Relaxed point defects in Al2Ge2O7 (P-31m)

Each is one defect in a periodic cell, named by the atoms that it adds and removes. Nearby atoms may have rearranged, and its site needn't be the most stable one. Unless it was free, the lattice is the bulk crystal's, which may come from another functional.

Al in place of one Ge atom (Al37Ge35O126, charge -1), relaxed in r2SCAN:
198
Lattice="0 0 13.4445 14.4485 0 0 7.2242 12.5127 0" pbc="T T T"
Al 2.387 1.363 0.007
Al 12.077 1.388 0.008
Al 14.433 2.748 0.008
Al 7.209 9.767 0.008
Al 19.299 11.128 0.008
Al 9.611 11.154 0.008
O 1.647 0.002 0.973
O 6.487 0.002 1.031
O 11.295 0.003 1.029
O 13.624 1.429 0.974
O 3.986 1.453 1.034
O 8.793 1.453 1.037
O 6.388 2.725 1.035
O 11.197 2.728 1.035
O 16.023 2.732 1.029
O 4.084 4.174 1.037
O 8.894 4.174 1.034
O 13.712 4.18 1.035
O 6.387 5.621 1.035
O 11.204 5.62 1.033
O 16.019 5.625 1.037
O 8.794 6.891 1.038
O 13.612 6.897 1.034
O 18.428 6.897 1.032
O 6.487 8.337 1.035
O 11.308 8.343 1.038
O 16.119 8.343 1.034
O 8.8 9.785 1.03
O 13.613 9.792 1.035
O 18.422 9.788 1.035
O 11.21 11.063 1.035
O 16.017 11.063 1.038
O 20.848 11.088 0.973
Al 0 0.002 1.645
Ge 4.81 0.002 1.637
Ge 9.634 0.002 1.637
Ge 7.223 4.173 1.638
Ge 12.043 4.167 1.637
Ge 16.854 4.17 1.637
Ge 9.63 8.346 1.637
Ge 14.448 8.344 1.638
Ge 19.267 8.349 1.637
O 14.449 0.003 3.344
O 4.84 0.002 3.358
O 9.604 0.002 3.358
O 2.419 4.191 3.358
O 7.223 4.173 3.358
O 12.028 4.191 3.358
O 9.644 8.324 3.358
O 14.448 8.344 3.358
O 19.251 8.324 3.358
Ge 0 0.001 5.031
Ge 4.817 0.001 5.073
Ge 9.634 0.001 5.073
Ge 2.406 4.169 5.073
Ge 7.224 4.172 5.075
Ge 12.04 4.172 5.073
Ge 4.815 8.343 5.073
Ge 9.631 8.346 5.073
Ge 14.448 8.343 5.075
O 3.149 0.001 5.687
O 7.961 0.002 5.683
O 12.781 0.001 5.702
O 0.833 1.445 5.702
O 5.654 1.451 5.681
O 10.468 1.45 5.683
O 3.245 2.724 5.683
O 8.061 2.725 5.682
O 12.874 2.728 5.687
O 5.552 4.171 5.682
O 10.366 4.173 5.682
O 15.184 4.173 5.683
O 3.243 5.619 5.682
O 8.059 5.621 5.682
O 12.876 5.622 5.681
O 5.652 6.893 5.681
O 10.467 6.897 5.683
O 15.283 6.894 5.682
O 7.959 8.343 5.683
O 12.776 8.344 5.682
O 17.59 8.342 5.682
O 5.649 9.787 5.687
O 10.469 9.792 5.683
O 15.285 9.791 5.682
O 8.058 11.07 5.701
O 12.878 11.064 5.681
O 17.692 11.065 5.683
Al 2.4 1.388 6.721
Al 7.225 1.392 6.718
Al 12.046 1.386 6.72
Al 4.813 2.781 6.72
Al 9.635 2.78 6.72
Al 14.449 2.774 6.721
Al 4.815 5.562 6.718
Al 9.632 5.564 6.718
Al 14.448 5.559 6.72
Al 7.224 6.956 6.72
Al 12.039 6.953 6.718
Al 16.856 6.952 6.718
Al 7.225 9.742 6.72
Al 12.037 9.735 6.72
Al 16.858 9.735 6.72
Al 9.624 11.127 6.721
Al 14.449 11.124 6.718
Al 19.271 11.129 6.72
O 1.678 0.001 7.766
O 6.49 0.001 7.751
O 11.299 0.001 7.76
O 3.98 1.451 7.757
O 8.794 1.451 7.759
O 13.609 1.454 7.766
O 1.574 2.728 7.761
O 6.388 2.724 7.756
O 11.202 2.723 7.757
O 4.082 4.174 7.758
O 8.896 4.172 7.756
O 13.713 4.173 7.757
O 6.388 5.62 7.756
O 11.203 5.622 7.751
O 16.02 5.622 7.759
O 3.979 6.894 7.752
O 8.796 6.893 7.759
O 13.612 6.895 7.756
O 6.489 8.342 7.756
O 11.306 8.342 7.759
O 16.12 8.343 7.756
O 8.798 9.787 7.76
O 13.612 9.791 7.756
O 18.426 9.792 7.756
O 6.385 11.06 7.766
O 11.205 11.064 7.757
O 16.018 11.065 7.759
Ge -0.001 0.001 8.373
Ge 4.817 0.001 8.36
Ge 9.63 0.001 8.37
Ge 2.409 4.173 8.37
Ge 7.224 4.173 8.365
Ge 12.039 4.173 8.36
Ge 9.633 8.342 8.37
Ge 14.448 8.343 8.365
Ge 19.264 8.343 8.36
O 4.856 0.002 10.073
O 9.619 0 10.085
O 14.445 0.002 10.083
O 2.416 4.181 10.085
O 7.225 4.174 10.081
O 12.018 4.207 10.073
O 9.637 8.334 10.085
O 14.448 8.344 10.081
O 19.244 8.311 10.073
Ge 4.827 0.002 11.793
Ge 9.649 0.002 11.807
Ge 14.447 0.003 11.813
Ge 7.224 4.174 11.802
Ge 12.035 4.181 11.793
Ge 16.847 4.158 11.807
Ge 14.448 8.344 11.802
Ge 19.259 8.335 11.793
Ge 9.623 8.36 11.807
O 3.165 0.002 12.385
O 7.97 0.002 12.408
O 12.748 0.003 12.351
O 5.663 1.453 12.399
O 10.472 1.455 12.41
O 15.297 1.474 12.351
O 3.247 2.719 12.409
O 8.062 2.726 12.404
O 12.866 2.742 12.385
O 5.552 4.17 12.404
O 10.36 4.182 12.4
O 15.177 4.172 12.41
O 8.057 5.623 12.404
O 12.872 5.632 12.4
O 17.687 5.612 12.408
O 5.648 6.885 12.4
O 10.462 6.906 12.409
O 15.281 6.894 12.404
O 7.953 8.345 12.41
O 12.776 8.347 12.404
O 17.584 8.335 12.4
O 10.471 9.799 12.409
O 15.287 9.791 12.404
O 20.089 9.774 12.385
O 8.073 11.044 12.351
O 12.887 11.064 12.4
O 17.696 11.061 12.409
Al 7.227 1.392 13.441
Al 4.811 2.777 13.441
Al 9.639 2.782 13.441
Al 4.813 5.561 13.442
Al 9.631 5.567 13.442
Al 14.445 5.556 13.441
Al 16.855 6.95 13.441
Al 7.221 6.961 13.441
Al 12.037 6.956 13.442
Al 12.035 9.74 13.441
Al 16.863 9.735 13.441
Al 14.451 11.125 13.442
